Relaxed structures from a DFT study of the Σ3 (77-2)/(1 1 10)[1-10] asymmetric tilt grain boundary in bcc Nb

They can include metastable forms and reference structures, such as a clean host or a free molecule. Learned potentials proposed many of the starting structures, and made any amorphous part.

One form of the boundary (Nb81), relaxed in r2SCAN:
81
Lattice="4.6718 0 0 0 11.7956 0.0133 -2.3359 -1.9821 26.7072" pbc="T T T"
Nb 1.168 6.723 0.142
Nb 3.504 8.342 0.447
Nb 1.168 9.958 0.807
Nb 3.504 11.604 1.136
Nb 1.168 1.4 1.482
Nb 3.504 3.013 1.853
Nb 1.168 4.664 2.14
Nb 3.504 6.23 2.394
Nb 1.168 7.879 2.768
Nb 3.504 9.608 3.023
Nb 1.168 11.09 3.419
Nb 3.504 0.947 3.824
Nb 1.168 2.726 4.034
Nb 3.504 4.199 4.584
Nb 1.168 5.881 4.8
Nb 3.504 7.729 4.76
Nb 1.168 0.881 5.762
Nb 3.504 10.768 5.796
Nb 1.168 8.754 5.933
Nb 3.504 6.155 6.695
Nb 1.168 3.94 6.764
Nb 3.504 1.72 7.036
Nb 1.168 11.054 7.666
Nb 3.504 8.868 7.768
Nb 1.168 6.553 8.115
Nb 3.504 4.19 8.448
Nb 1.168 1.943 8.72
Nb 3.504 -0.378 9.131
Nb 1.168 9.068 9.451
Nb 3.504 6.79 9.741
Nb 1.168 4.466 10.044
Nb 3.504 2.162 10.383
Nb 1.168 -0.135 10.758
Nb 3.504 9.339 11.076
Nb 1.168 6.995 11.393
Nb 3.504 4.702 11.728
Nb 1.168 2.418 12.028
Nb 3.504 0.076 12.377
Nb 1.168 9.544 12.728
Nb 3.504 7.238 13.018
Nb 1.168 4.922 13.355
Nb -1.168 2.605 13.691
Nb 1.168 0.299 13.981
Nb -1.168 9.767 14.333
Nb 1.168 7.425 14.682
Nb -1.168 5.142 14.982
Nb 1.168 2.848 15.316
Nb -1.168 0.505 15.634
Nb 1.168 9.978 15.951
Nb -1.168 7.682 16.326
Nb 1.168 5.377 16.665
Nb -1.168 3.053 16.969
Nb 1.168 0.776 17.258
Nb -1.168 10.222 17.579
Nb 1.168 7.9 17.989
Nb -1.168 5.653 18.261
Nb 1.168 3.29 18.594
Nb -1.168 0.975 18.941
Nb 1.168 -1.21 19.043
Nb -1.168 8.124 19.674
Nb 1.168 5.903 19.946
Nb -1.168 3.688 20.014
Nb 1.168 1.089 20.776
Nb -1.168 -0.924 20.914
Nb 1.168 8.962 20.947
Nb -1.168 2.114 21.949
Nb 1.168 3.962 21.91
Nb -1.168 5.644 22.126
Nb 1.168 7.118 22.676
Nb -1.168 8.896 22.885
Nb 1.168 -1.247 23.291
Nb -1.168 0.236 23.686
Nb 1.168 1.964 23.942
Nb -1.168 3.613 24.316
Nb 1.168 5.179 24.569
Nb -1.168 6.831 24.856
Nb 1.168 8.444 25.228
Nb -1.168 -1.761 25.573
Nb 1.168 -0.115 25.902
Nb -1.168 1.501 26.262
Nb 1.168 3.12 26.567

One form of the boundary (Nb81), relaxed in r2SCAN:
81
Lattice="4.6718 0 0 0 11.7956 -0.0068 -2.3359 5.728 26.7215" pbc="T T T"
Nb 0 0 0
Nb 2.336 1.642 0.219
Nb 0 3.274 0.496
Nb 2.336 4.864 0.913
Nb 0 6.46 1.364
Nb 2.336 8.071 1.786
Nb 0 9.67 2.099
Nb 2.336 11.307 2.304
Nb 0 1.165 2.494
Nb 2.336 2.789 2.778
Nb 0 4.413 3.181
Nb 2.336 6.055 3.639
Nb 0 7.608 4.107
Nb 2.336 9.221 4.435
Nb 0 10.825 4.625
Nb 2.336 12.436 4.735
Nb 0 2.324 5.068
Nb 2.336 4.051 5.333
Nb 0 5.505 6.05
Nb 2.336 7.222 6.321
Nb 0 8.732 6.881
Nb 2.336 2.18 7.027
Nb 2.336 10.409 7.03
Nb 0 12.15 7.106
Nb 2.336 5.307 7.991
Nb 0 3.255 8.186
Nb 2.336 12.53 9.021
Nb 2.336 8.271 9.056
Nb 0 10.43 9.135
Nb 0 5.972 9.345
Nb 2.336 3.515 9.908
Nb 0 13.023 10.433
Nb 0 8.424 10.822
Nb 2.336 10.65 10.803
Nb 2.336 6.15 10.984
Nb 0 3.81 11.485
Nb 2.336 13.28 12.021
Nb 0 10.945 12.392
Nb 2.336 8.608 12.503
Nb 0 6.355 12.667
Nb 2.336 4.039 13.079
Nb 0 13.47 13.646
Nb 2.336 11.153 14.058
Nb 0 8.9 14.222
Nb 2.336 6.563 14.333
Nb 0 4.228 14.703
Nb 2.336 13.699 15.24
Nb 0 11.358 15.741
Nb 0 6.858 15.921
Nb 2.336 9.084 15.903
Nb 2.336 4.485 16.292
Nb 0 13.993 16.817
Nb 2.336 11.536 17.38
Nb 2.336 7.079 17.59
Nb 0 4.979 17.704
Nb 0 9.238 17.669
Nb 2.336 14.253 18.539
Nb 0 12.201 18.734
Nb 2.336 5.358 19.619
Nb 0 7.099 19.694
Nb 0 15.328 19.698
Nb 2.336 8.777 19.843
Nb 0 10.286 20.404
Nb 2.336 12.003 20.674
Nb 0 13.457 21.392
Nb 2.336 15.184 21.657
Nb 0 5.073 21.99
Nb 2.336 6.683 22.1
Nb 0 8.287 22.29
Nb 2.336 9.901 22.618
Nb 0 11.454 23.085
Nb 2.336 13.095 23.544
Nb 0 14.719 23.947
Nb 2.336 16.343 24.231
Nb 0 6.202 24.421
Nb 2.336 7.838 24.626
Nb 0 9.437 24.939
Nb 2.336 11.048 25.361
Nb 0 12.645 25.811
Nb 2.336 14.234 26.229
Nb 0 15.866 26.505
